Relaxed structures: amorphous SiO2/HfO2 with an oxide layer of 75% Nb and 25% Sm

Each slab has the added oxide between SiO2 below and HfO2 above. Learned potentials melted, quenched and relaxed it. DFT then relaxed only its middle, for up to 12 steps.

A slab (Hf24Nb6O114Si24Sm2), relaxed in r2SCAN:
170
Lattice="10.5 0 0 0 10.5 0 0 0 30" pbc="T T F"
O 2.104 0.169 5.523
O 1.002 2.716 5.46
O 2.278 7.878 5.482
O 9.487 4.816 5.578
O 1.642 5.239 5.589
O 3.65 2.209 5.726
O 10.461 9.365 5.785
Si 0.465 4.179 6.003
Si 2.14 1.703 6.075
Si 1.547 9.244 6.064
O 7.857 9.764 6.131
O 6.905 5.936 6.226
O 4.192 6.049 6.168
Si 2.596 6.413 6.187
O 9.032 7.354 6.168
O 5.622 3.816 6.325
Si 8.516 5.862 6.439
O 6.033 1.217 6.497
Si 9.152 8.893 6.597
Si 4.952 2.414 6.673
Si 5.515 5.344 6.84
Si 6.982 0.121 7.199
O 0.287 3.91 7.593
O 2.01 1.713 7.711
O 2.138 6.531 7.742
O 1.738 9.137 7.668
O 8.753 5.523 8.003
O 6.092 9.52 8.029
O 8.085 0.843 8.183
O 4.447 2.524 8.224
O 9.304 9.105 8.232
O 5.449 5.414 8.476
O 3.814 0.083 8.591
Si 2.284 7.912 8.565
Si 9.769 4.477 8.693
Si 3.244 1.565 8.754
O 3.886 8.082 8.813
Si 4.805 9.402 9
O 8.84 3.283 9.198
Si 8.513 0.683 9.706
O 1.453 7.654 9.93
O 10.239 5.304 10.025
Si 5.993 5.574 9.986
Sm 9.005 7.724 10.024
O 10.083 0.875 10.142
O 7.083 6.719 10.083
O 2.845 2.074 10.257
O 6.646 4.134 10.516
O 5.328 9.422 10.523
O 8.073 9.809 10.479
O 7.572 1.693 10.604
Si 7.969 3.235 10.575
O 4.766 5.543 11.09
O 2.874 9.465 11.176
O 1.141 3.678 11.422
Si 1.734 8.372 11.374
O 0.351 9.206 11.498
Si 0.052 0.321 11.619
Si 10.333 4.596 11.553
Si 2.152 2.436 11.699
O 8.984 3.698 11.744
Si 4.351 9.722 11.781
O 4.434 0.805 12.123
O 1.296 1.145 12.167
Si 8.055 9.848 12.167
O 8.287 8.294 12.351
O 2.086 7.348 12.544
O 9.29 0.321 12.607
O 10.256 5.8 12.589
O 6.804 0.127 12.73
Nb 5.251 4.535 12.682
O 5.964 2.754 12.942
O 3.058 2.904 12.981
Si 5.654 1.193 13.126
O 4.623 8.908 13.112
O 6.66 5.409 13.194
O 4.001 4.929 14.023
Nb 1.255 6.442 14.041
Sm 8.271 6.761 14.042
O 1.405 4.513 14.25
Si 2.846 3.78 14.45
O 10.42 7.486 14.509
O 5.372 0.726 14.653
O 6.637 8.303 14.851
Nb 5.037 9.285 15.015
O 10.2 1.446 15.475
O 3.333 8.937 15.573
O 2.107 6.666 15.716
O 3.125 3.154 15.868
O 8.283 6.604 16.143
O 8.305 10.029 16.535
O 5.72 2.689 16.618
O 0.851 9.591 16.592
Hf 6.839 1.155 16.81
O 5.609 9.886 16.779
Nb 9.98 0.494 16.877
O 5.471 6.876 16.873
Hf 7.155 7.963 16.904
Nb 1.99 8.181 16.881
O 8.593 1.847 17.732
Hf 4.127 3.153 17.772
O 3.268 5.02 18.137
O 3.315 8.453 18.228
O 3.528 1.113 18.31
O 0.596 1.403 18.37
O 0.902 7.549 18.353
O 8.636 7.775 18.458
O 6.198 0.988 18.633
O 5.678 4.493 18.628
O 0.577 4.771 18.673
O 8.631 4.808 18.679
Hf 4.814 6.327 18.684
O 6.062 8.31 18.782
Hf 9.944 3.068 18.935
Hf 4.75 10.019 18.904
Nb 9.763 6.347 19.129
O 3.14 3.043 19.758
Hf 2.06 1.187 19.931
Hf 2.179 4.804 19.963
O 8.503 10.027 20.041
Hf 7.087 4.514 20.108
Hf 2.021 8.283 20.133
Hf 7.417 1.166 20.23
O 3.274 6.57 20.153
Hf 7.512 8.332 20.192
O 8.559 2.851 20.306
O 3.299 9.954 20.281
O 6.057 6.331 20.447
O 0.739 2.882 20.527
O 0.845 9.909 20.507
O 6.061 2.861 20.641
O 0.706 6.492 20.573
O 8.656 6.507 20.602
O 5.981 9.976 20.624
O 1.916 1.18 22.225
O 7.163 1.176 22.213
O 1.92 4.678 22.232
O 7.166 4.683 22.216
O 1.917 8.173 22.225
O 7.165 8.175 22.22
O 4.637 1.169 22.413
O 9.892 1.179 22.415
O 4.642 4.672 22.422
O 9.893 4.675 22.419
O 4.64 8.169 22.419
O 9.891 8.176 22.413
Hf 0.51 2.927 22.714
Hf 5.753 2.921 22.697
Hf 0.511 6.426 22.71
Hf 5.759 6.422 22.707
Hf 0.508 9.926 22.705
Hf 5.754 9.921 22.702
Hf 3.172 1.168 23.81
Hf 8.419 1.175 23.799
Hf 3.175 4.669 23.815
Hf 8.42 4.675 23.802
Hf 3.172 8.167 23.811
Hf 8.423 8.176 23.802
O 1.88 2.92 24.189
O 4.324 2.915 24.232
O 7.128 2.928 24.165
O 9.568 2.924 24.234
O 1.88 6.427 24.187
O 4.324 6.417 24.238
O 7.13 6.427 24.181
O 9.57 6.427 24.228
O 1.881 9.925 24.176
O 4.323 9.918 24.235
O 7.128 9.931 24.171
O 9.569 9.926 24.228

A slab (Hf24Nb6O114Si24Sm2), relaxed in r2SCAN:
170
Lattice="10.5 0 0 0 10.5 0 0 0 30" pbc="T T F"
O 3.56 4.599 5.338
O 1.228 3.155 5.541
O 6.222 5.467 5.592
O 5.62 2.829 5.664
O 1.014 5.761 5.691
O 0.452 0.403 5.935
O 6.392 0.08 6.049
Si 5.069 4.354 5.984
Si 2.032 4.522 5.989
O 8.871 6.285 6.005
O 6.923 8.059 6.113
O 0.21 8.219 6.195
Si 7.275 6.494 6.347
Si 0.953 1.858 6.502
Si 10.4 6.647 6.492
Si 6.131 1.59 6.616
Si 7.186 9.444 6.928
Si 10.399 9.663 6.868
O 8.786 9.761 7.038
O 2.431 1.623 7.111
O 7.603 1.926 7.175
O 10.278 2.245 7.556
O 4.848 4.446 7.591
O 2.263 4.556 7.601
O 5.017 1.381 7.769
O 8.531 4.134 7.931
O 7.056 6.276 7.938
Si 8.781 2.547 8.063
O 0.083 6.417 8.102
Si 3.51 1.493 8.303
O 0.661 9.747 8.313
O 6.623 9.384 8.463
Si 3.548 4.322 8.56
Si 7.683 5.137 8.869
O 3.064 0.186 9.112
O 3.448 2.837 9.208
O 8.518 1.987 9.531
Si 1.673 9.966 9.574
O 3.772 5.393 9.718
Si 10.275 6.372 9.673
O 6.653 4.426 9.867
O 8.798 5.767 9.873
Si 6.403 9.208 10.075
O 0.947 5.431 10.236
O 2.298 8.653 10.314
O 0.796 0.327 10.625
O 10.332 7.745 10.556
O 4.859 9.092 10.576
O 7.117 0.006 10.696
O 0.559 2.967 10.796
O 7.124 7.936 10.807
Si 7.842 1.41 10.883
Si 3.843 5.354 11.335
Si 3.564 8.469 11.329
O 6.624 2.351 11.403
Si 6.519 3.958 11.415
Si 1.117 4.351 11.406
Si 0.244 1.544 11.541
O 9.14 1.408 11.848
O 3.775 6.91 11.754
O 2.647 4.421 11.887
O 5.161 4.633 11.928
Si 10.031 7.985 12.139
Si 7.664 7.984 12.364
O 8.889 9.13 12.386
O 7.695 4.378 12.453
O 8.897 6.802 12.556
O 0.255 4.875 12.678
O 3.206 9.179 12.764
O 0.987 1.64 12.928
O 0.826 8.121 13.065
O 6.536 8 13.456
Nb 9.149 4.661 13.594
Si 2.038 8.892 13.885
O 9.702 3.172 14.534
O 1.541 10.182 14.678
Hf 0.695 1.457 14.874
O 8.813 5.768 15.009
O 2.627 7.88 15.039
O 5.242 5.395 15.281
O 2.175 2.8 15.363
Sm 5.404 7.687 15.36
O 9.273 0.695 15.549
O 6.971 3.229 15.936
O 10.065 8.619 16.255
O 4.557 9.707 16.264
O 4.47 2.155 16.433
O 7.537 8.127 16.36
Nb 5.42 4.027 16.464
Hf 9.157 6.853 16.637
Nb 8.648 9.813 16.628
Sm 8.998 2.947 16.822
O 0.608 1.797 16.942
O 0.682 6.362 16.938
O 6.918 0.351 17.041
Nb 2.21 7.584 16.974
Nb 2.309 2.765 17.223
O 3.97 7.051 17.191
Nb 4.938 0.569 17.378
O 3.593 4.293 17.525
O 8.896 5.071 17.704
O 6.068 4.946 18.015
O 1.978 8.864 18.192
O 1.12 3.875 18.283
O 2.944 1.22 18.379
O 8.926 9.823 18.491
O 5.844 1.94 18.786
O 8.721 1.968 18.779
O 9.241 7.168 18.8
Hf 0.348 5.578 18.945
Hf 4.263 5.8 18.968
O 2.238 6.446 18.98
O 5.454 9.953 19.001
Hf 7.321 0.477 19.233
O 5.939 7.044 19.251
Hf 7.621 5.652 19.398
O 4.31 4.36 20.246
O 9.632 4.63 20.151
Hf 2.248 0.693 20.273
O 7.235 4.024 20.405
Hf 2.095 8.03 20.401
Hf 9.196 2.775 20.532
Hf 5.512 2.898 20.508
Hf 9.273 8.412 20.46
Hf 5.467 8.556 20.483
O 0.645 9.485 20.479
O 3.438 9.545 20.53
O 7.431 9.384 20.566
O 0.395 6.89 20.833
O 3.955 7.049 20.827
O 0.47 1.702 20.859
O 3.888 1.608 20.974
O 7.446 1.563 20.978
O 7.808 6.858 20.983
O 2.192 2.855 22.596
O 5.694 2.858 22.593
O 9.186 2.861 22.597
O 2.208 8.104 22.589
O 5.701 8.107 22.589
O 9.194 8.109 22.595
O 2.196 0.329 22.785
O 5.7 0.332 22.784
O 9.198 0.331 22.787
O 2.2 5.577 22.788
O 5.7 5.579 22.791
O 9.2 5.583 22.799
Hf 0.447 1.445 23.078
Hf 3.948 1.446 23.073
Hf 7.448 1.45 23.076
Hf 0.452 6.692 23.078
Hf 3.952 6.695 23.075
Hf 7.448 6.698 23.081
Hf 2.198 4.109 24.181
Hf 5.697 4.109 24.181
Hf 9.195 4.11 24.185
Hf 2.202 9.357 24.174
Hf 5.701 9.36 24.173
Hf 9.199 9.361 24.178
O 3.947 2.815 24.548
O 0.457 8.063 24.545
O 3.955 8.066 24.546
O 0.45 0.004 24.604
O 3.949 0.008 24.598
O 7.451 0.01 24.601
O 0.442 2.813 24.551
O 7.441 2.817 24.554
O 0.452 5.255 24.611
O 3.946 5.258 24.606
O 7.447 5.26 24.61
O 7.446 8.068 24.553

A slab (Hf24Nb6O114Si24Sm2), relaxed in r2SCAN:
170
Lattice="10.5 0 0 0 10.5 0 0 0 30" pbc="T T F"
O 8.038 7.598 5.452
O 1.297 8.131 5.538
O 9.515 9.741 5.475
O 1.598 0.231 5.702
O 1.614 5.299 5.655
O 8.597 4.931 5.838
O 6.602 9.758 5.931
O 2.584 2.646 5.952
Si 0.568 9.525 6.035
Si 8.099 9.102 6.082
O 4.185 0.449 6.413
O 0.085 3.268 6.45
Si 8.619 6.443 6.416
Si 1.216 6.733 6.379
Si 2.69 1.112 6.535
Si 1.607 3.85 6.46
O 10.165 6.702 6.818
Si 9.147 3.828 6.913
O 7.977 2.748 7.079
Si 5.559 10.349 7.071
O 2.138 6.81 7.714
O 8.351 9.051 7.694
O 0.426 9.484 7.662
O 6.371 1.012 7.818
O 7.773 6.522 7.789
O 2.039 4.202 7.978
O 2.243 1.185 8.104
O 9.152 0.88 8.279
Si 7.746 1.691 8.275
O 5.19 9.317 8.303
O 9.245 4.48 8.422
Si 9.56 9.828 8.449
Si 2.451 5.575 8.726
O 6.657 4.666 9.049
Si 8.066 5.465 8.969
O 4.051 5.562 8.972
O 4.466 1.285 9.508
Si 2.873 0.912 9.554
Si 4.859 10.155 9.672
O 7.469 2.084 9.818
Si 5.325 5.181 9.942
O 1.33 5.634 9.935
O 9.716 9.413 10.018
O 3.253 9.834 9.957
O 8.953 6.223 10.118
O 6.234 10.23 10.555
O 1.96 1.642 10.653
Si 10.431 5.806 10.745
O 5.629 6.497 10.847
Si 7.099 1.043 11.008
O 5.005 3.976 11.004
O 8.503 0.574 11.637
O 10.012 4.481 11.614
Si 9.631 9.93 11.558
O 0.302 6.98 11.812
O 0.526 0.006 12.104
O 6.165 1.827 12.064
O 4.737 8.646 12.149
Si 1.752 1.074 12.175
Si 4.848 7.032 12.218
Si 5.891 3.422 12.27
O 7.311 4.222 12.277
O 3.486 6.202 12.428
O 3.098 0.414 12.7
O 9.139 8.784 12.669
Si 8.838 4.521 12.785
O 1.358 2.382 13.084
Si 9.887 7.35 13.091
O 8.901 6.075 13.358
Sm 2.765 4.457 13.496
O 5.809 6.68 13.526
Hf 4.78 10.16 13.472
O 4.94 3.458 13.575
O 6.823 10.392 13.676
O 9.234 3.388 13.828
O 0.264 7.715 14.379
O 9.536 0.794 14.706
Nb 0.223 2.478 14.78
O 4.867 8.766 14.838
Nb 8.194 9.968 14.791
Si 5.893 7.526 14.903
O 4.263 1.084 15.052
O 1.004 4.187 15.097
O 7.487 8.05 15.069
O 3.708 4.38 15.491
O 1.611 1.6 15.715
Nb 4.915 2.869 15.721
O 6.738 2.596 15.779
O 2.037 9.444 15.785
O 2.44 6.664 16.147
Nb 1.036 7.876 16.168
O 7.495 0.036 16.329
O 5.679 6.648 16.252
Nb 2.952 0.428 16.61
O 9.793 2.929 16.562
O 10.213 6.272 16.6
O 9.79 8.899 16.767
Hf 8.144 1.866 17.123
Hf 4.003 5.704 17.14
Sm 8.195 7.158 17.056
Hf 0.411 4.555 17.2
O 4.108 2.028 17.304
O 4.296 9.803 17.324
O 5.281 4.145 17.364
O 2.233 4.521 18.024
O 1.837 0.413 18.244
O 1.376 8.136 18.212
O 9.348 0.763 18.409
O 7.568 3.358 18.399
O 6.734 0.954 18.594
O 6.765 8.25 18.593
Hf 10.386 9.532 18.745
Hf 5.476 2.787 18.938
O 9.914 4.681 18.915
O 3.764 6.679 18.871
O 9.303 7.638 19.044
Hf 5.396 9.862 18.96
O 4.452 1.153 19.681
O 4.324 4.013 19.93
Hf 2.498 7.773 19.903
Hf 2.607 0.668 20.14
Hf 8.417 4.119 20.111
Hf 2.45 4.323 20.058
O 3.816 9.306 20.077
Hf 8.161 0.968 20.201
Nb 7.855 7.987 20.174
O 7.395 6.123 20.442
O 9.116 9.633 20.376
O 1.743 2.508 20.516
O 1.275 9.561 20.498
O 9.336 2.483 20.598
O 6.724 2.634 20.646
O 1.59 6.088 20.632
O 6.655 9.613 20.669
O 2.658 0.826 22.265
O 7.908 0.826 22.269
O 2.655 4.326 22.267
O 7.907 4.326 22.271
O 2.658 7.826 22.264
O 7.909 7.825 22.269
O 0.129 0.826 22.457
O 5.38 0.826 22.462
O 0.128 4.327 22.462
O 5.378 4.324 22.461
O 0.129 7.827 22.461
O 5.382 7.825 22.46
Hf 1.244 2.577 22.748
Hf 1.243 6.078 22.748
Hf 1.245 9.576 22.746
Hf 6.495 2.576 22.754
Hf 6.494 6.074 22.752
Hf 6.496 9.576 22.751
Hf 3.908 7.825 23.848
Hf 3.908 0.824 23.851
Hf 9.161 0.825 23.852
Hf 3.907 4.324 23.852
Hf 9.158 4.325 23.855
Hf 9.159 7.826 23.854
O 2.612 2.578 24.223
O 7.864 2.578 24.229
O 2.611 6.08 24.222
O 7.862 6.077 24.227
O 2.613 9.579 24.221
O 7.863 9.578 24.226
O 5.054 2.575 24.278
O 10.306 2.574 24.275
O 5.053 6.074 24.274
O 10.305 6.076 24.276
O 5.055 9.574 24.274
O 10.306 9.576 24.274

A slab (Hf24Nb6O114Si24Sm2), relaxed in r2SCAN:
170
Lattice="10.5 0 0 0 10.5 0 0 0 30" pbc="T T F"
O 6.117 7.909 5.443
O 3.55 8.438 5.382
O 8.722 7.001 5.614
O 0.806 8.001 5.576
O 2.307 5.9 5.823
O 5.354 0.035 6.041
Si 2.321 7.546 6.004
O 6.654 5.325 6.084
Si 4.986 8.916 6.068
Si 7.18 6.887 6.174
O 6.625 2.439 6.445
Si 10.06 7.42 6.48
O 7.717 10.283 6.909
Si 6.469 0.862 6.966
O 0.992 3.598 7.017
Si 6.401 3.985 7.026
Si 1.484 5.181 7.071
O 0.138 6.085 7.241
O 9.618 8.591 7.532
O 4.889 4.062 7.596
O 2.421 7.739 7.618
O 7.299 7.582 7.659
O 4.834 8.659 7.674
Si 8.091 9.01 7.897
O 7.447 4.266 8.226
O 2.571 5.163 8.297
Si 1.266 2.675 8.351
O 0.709 1.144 8.464
O 2.889 2.609 8.543
Si 3.432 8.661 8.469
O 2.777 10.134 8.461
O 6.251 1.048 8.59
Si 3.678 4.028 8.663
Si 1.628 0.203 9.436
O 7.887 9.605 9.384
O 0.69 3.498 9.601
Si 6.643 0.05 9.849
Si 7.771 4.347 9.828
O 3.48 8.086 9.97
O 4.06 4.543 10.139
O 8.451 5.764 10.193
O 0.732 9.669 10.252
O 8.777 3.197 10.42
O 5.571 9.466 10.406
O 2.394 1.081 10.56
O 10.277 7.387 10.649
O 6.454 4.354 10.745
Si 10.318 3.367 10.934
O 6.959 1.071 11.046
Si 4.662 8.289 11.054
Si 5.135 5.168 11.158
O 5.32 6.797 11.189
Si 9.487 6.173 11.36
Si 0.262 8.708 11.469
O 10.477 4.829 11.654
O 0.392 2.157 11.881
Si 1.964 1.653 11.994
O 9.512 9.476 12.228
O 2.813 2.967 12.312
O 4.115 8.848 12.48
Si 6.601 1.27 12.607
O 1.33 8.241 12.561
O 4.666 4.753 12.654
O 5.103 0.721 12.863
O 9.231 6.573 12.884
O 2.438 0.496 13.046
O 6.682 2.799 13.109
Si 3.879 10.253 13.278
Si 3.488 3.914 13.413
O 7.25 8.53 13.418
O 7.742 0.53 13.471
Si 8.513 9.614 13.467
Sm 0.882 6.402 13.649
O 6.808 5.591 13.818
O 2.473 4.898 14.116
O 4.386 3.032 14.488
Nb 6.332 3.972 14.571
Nb 6.758 7.283 14.738
O 3.984 10.01 14.891
O 9.188 9.507 14.955
O 5.008 7.144 15.231
O 10.428 2.108 15.438
O 7.739 3.447 15.641
O 0.451 6.87 15.768
O 8.062 6.491 15.876
O 5.321 4.673 16.138
O 6.831 8.828 16.177
Nb 9.367 2.686 16.639
Sm 3.861 2.893 16.738
Nb 8.37 9.598 16.712
Nb 3.737 10.015 16.765
O 2.501 0.898 16.894
O 8.158 1.067 16.898
Hf 4.117 6.266 16.899
Nb 9.643 6.37 16.904
O 10.037 4.508 16.954
O 3.227 8.186 16.977
O 2.738 4.794 17.065
O 5.241 0.396 17.483
O 9.357 8.262 17.513
O 0.007 2.315 18.336
O 5.399 6.106 18.43
O 5.435 3.03 18.535
O 8.285 5.988 18.603
O 0.439 6.477 18.584
O 7.997 2.987 18.697
O 0.416 9.877 18.731
Hf 6.864 1.235 18.782
O 2.686 2.86 18.826
O 2.979 9.878 18.84
O 7.9 9.987 18.75
Hf 1.72 4.777 18.918
O 2.917 6.501 18.87
Hf 1.515 1.055 19.059
Hf 6.793 4.671 19.065
Hf 1.597 8.197 19.101
O 5.373 1.065 20.202
Hf 9.453 2.801 20.215
O 0.1 4.499 20.151
Hf 9.386 6.412 20.242
O 5.34 8.222 20.223
Hf 9.342 9.768 20.22
Hf 4.187 2.893 20.265
Hf 4.375 6.491 20.296
Hf 4.296 9.848 20.377
O 0.163 8.098 20.48
O 0.115 1.131 20.557
O 8.036 1.186 20.618
O 2.846 4.639 20.644
O 5.397 4.655 20.557
O 2.847 1.166 20.727
O 8.065 4.645 20.738
O 8.211 8.077 20.745
O 2.821 8.17 20.755
O 3.983 2.89 22.374
O 9.233 2.887 22.372
O 3.984 6.379 22.373
O 9.233 6.384 22.372
O 3.987 9.88 22.368
O 9.239 9.882 22.372
O 1.454 2.882 22.563
O 6.704 2.884 22.567
O 1.455 6.381 22.564
O 6.705 6.382 22.569
O 1.459 9.883 22.571
O 6.71 9.881 22.561
Hf 7.822 1.134 22.849
Hf 2.571 1.134 22.853
Hf 2.574 4.633 22.855
Hf 7.823 4.633 22.855
Hf 2.574 8.131 22.851
Hf 7.825 8.132 22.854
Hf 5.236 2.882 23.959
Hf 10.485 2.883 23.957
Hf 5.236 6.38 23.96
Hf 10.487 6.382 23.958
Hf 5.239 9.88 23.952
Hf 10.486 9.881 23.96
O 3.939 1.135 24.324
O 9.187 1.136 24.325
O 3.94 4.639 24.333
O 9.191 4.639 24.33
O 3.943 8.133 24.323
O 9.193 8.134 24.33
O 1.13 1.134 24.382
O 6.38 1.129 24.374
O 1.134 4.63 24.381
O 6.384 4.629 24.384
O 1.135 8.13 24.38
O 6.385 8.134 24.381

A slab (Hf24Nb6O114Si24Sm2), relaxed in r2SCAN:
170
Lattice="10.5 0 0 0 10.5 0 0 0 30" pbc="T T F"
O 10.174 3.996 5.398
O 0.719 6.55 5.466
O 10.313 9.225 5.559
O 7.575 3.194 5.7
O 9.475 1.37 5.79
O 2.319 4.42 5.777
O 6.128 1.006 5.876
Si 0.816 5 6.03
Si 9.132 2.937 6.107
O 4.923 3.544 6.051
Si 0.765 8.012 6.17
O 2.261 8.677 6.23
O 4.152 6.164 6.319
Si 10.264 0.127 6.443
Si 6.217 2.586 6.377
Si 3.755 4.588 6.55
O 5.412 8.695 6.453
O 3.888 0.28 6.63
O 1.303 0.606 6.659
Si 5.433 10.312 6.771
Si 2.505 10.096 7.032
Si 4.936 7.294 7.195
O 0.504 5.069 7.629
O 6.242 6.45 7.642
O 9.269 3.171 7.711
O 0.287 7.834 7.714
O 9.679 10.195 7.906
O 6.409 2.52 8.003
O 3.454 4.271 8.113
O 8.171 8.088 8.064
O 6.099 10.469 8.253
Si 9.75 4.507 8.496
O 4.032 7.667 8.5
Si 9.619 8.668 8.464
O 8.523 5.543 8.622
Si 7.463 6.754 8.635
O 2.544 9.824 8.624
Si 6.594 1.3 9.064
O 8.143 1.059 9.518
Si 3.187 8.646 9.52
Si 3.235 4.034 9.654
O 2.216 2.746 9.837
O 10.296 4.045 9.941
O 9.75 8.46 10.044
O 6.83 7.113 10.066
O 2.006 7.887 10.345
O 4.674 4.111 10.414
O 2.405 5.211 10.401
O 5.825 1.587 10.457
Si 0.797 2.966 10.649
O 4.068 9.373 10.703
O 10.457 1.599 10.818
Si 8.903 1.149 10.954
Si 9.392 8.706 11.601
Si 6.78 7.137 11.674
O 8.869 10.219 11.727
O 8.022 2.19 11.825
Si 1.629 7.679 11.915
Si 6.412 1.913 11.968
Si 5.054 4.53 11.956
Si 2.146 4.943 11.996
O 1.262 3.583 12.098
O 6.198 5.678 12.071
O 8.28 7.625 12.133
O 5.718 8.184 12.297
Si 4.312 8.967 12.252
O 1.246 6.197 12.435
O 0.339 8.561 12.354
O 5.709 3.225 12.607
O 3.625 4.894 12.683
O 3.056 7.937 12.68
O 6.103 0.724 12.954
O 4.142 9.826 13.601
Hf 5.142 0.797 14.729
O 3.569 1.896 14.77
O 5.451 6.267 14.9
Sm 3.903 8.058 15.154
O 6.782 1.889 15.35
O 8.982 9.156 15.521
O 6.049 9.363 15.476
O 2.424 6.327 15.59
O 1.912 9.3 15.559
Nb 0.279 9.061 16.348
Sm 2.321 1.425 16.456
Nb 6.051 5.848 16.532
O 9.339 3.123 16.556
Nb 7.459 9.139 16.613
O 4.327 0.321 16.8
O 1.538 3.698 16.766
O 6.956 4.206 16.758
O 7.358 7.187 16.848
O 0.03 0.362 16.859
Nb 7.637 2.396 16.863
O 4.321 4.413 16.943
O 10.36 7.337 16.874
Nb 2.584 5.238 16.981
O 4.586 7.15 17.193
O 7.709 0.398 17.345
Hf 10.377 3.752 18.202
O 1.05 5.619 18.34
O 6.133 2.236 18.438
O 6.06 8.998 18.508
O 0.815 9.102 18.487
O 0.882 1.934 18.556
O 8.783 8.948 18.605
O 3.522 2.113 18.668
Hf 4.778 0.317 18.781
O 8.854 2.229 18.8
O 9.021 5.385 18.771
O 5.976 5.666 18.761
O 3.591 9.023 18.842
Hf 10.035 0.379 18.901
O 3.462 5.643 18.883
Hf 10.024 7.199 18.858
Hf 4.793 3.824 18.985
Nb 4.786 7.408 19.142
Hf 2.12 2.061 20.202
Hf 7.415 2.133 20.236
O 0.94 3.821 20.172
Hf 7.541 5.469 20.219
Hf 2.081 9.09 20.198
Hf 7.408 9.115 20.161
O 6.244 0.359 20.253
Hf 2.017 5.514 20.284
O 0.949 7.288 20.346
O 0.93 0.292 20.423
O 6.196 3.808 20.431
O 6.165 7.423 20.463
O 3.476 0.348 20.585
O 8.739 0.286 20.605
O 8.699 7.288 20.602
O 3.478 3.798 20.653
O 3.496 7.336 20.682
O 8.642 3.821 20.787
O 2.324 2.076 22.329
O 7.574 2.078 22.334
O 2.315 5.562 22.332
O 7.565 5.562 22.334
O 2.322 9.066 22.331
O 7.574 9.066 22.332
O 4.849 2.071 22.526
O 10.098 2.068 22.524
O 4.841 5.57 22.533
O 10.092 5.564 22.528
O 4.844 9.067 22.527
O 10.098 9.062 22.52
Hf 3.733 0.32 22.815
Hf 8.985 0.315 22.814
Hf 3.728 3.818 22.819
Hf 8.975 3.814 22.819
Hf 3.728 7.317 22.819
Hf 8.98 7.313 22.816
Hf 1.065 2.067 23.911
Hf 6.316 2.07 23.916
Hf 1.06 5.562 23.915
Hf 6.312 5.567 23.919
Hf 1.064 9.063 23.911
Hf 6.314 9.067 23.913
O 2.356 0.319 24.28
O 5.168 0.319 24.341
O 7.607 0.319 24.28
O 10.417 0.313 24.339
O 2.352 3.816 24.29
O 5.161 3.818 24.348
O 7.602 3.818 24.295
O 10.41 3.814 24.345
O 2.352 7.315 24.286
O 5.163 7.322 24.349
O 7.604 7.315 24.285
O 10.413 7.316 24.344
